Relaxed structures: SbIn2As3

In SbIn2As3, every As atom was replaced by P or Bi. Each began in the structure of SbIn2As3, and the atoms and the lattice relaxed within its symmetry.

SbIn2As3 (P-6m2), unstable to distortion according to a learned potential, relaxed in PBE (VASP):
{"group": "P-6m2", "cell": {"a": 3.991, "c": 10.717}, "sites": [["As", "1a", 0, 0, 0], ["As", "2h", "1/3", "2/3", 0.3271], ["In", "2i", "2/3", "1/3", 0.1594], ["Sb", "1f", "2/3", "1/3", 0.5]]}

SbIn2P3 (P-6m2), held on the lattice of SbIn2As3, relaxed in PBE (VASP):
{"group": "P-6m2", "cell": {"a": 3.991, "c": 10.717}, "sites": [["In", "2i", "2/3", "1/3", 0.1586], ["P", "1a", 0, 0, 0], ["P", "2h", "1/3", "2/3", 0.33], ["Sb", "1f", "2/3", "1/3", 0.5]]}
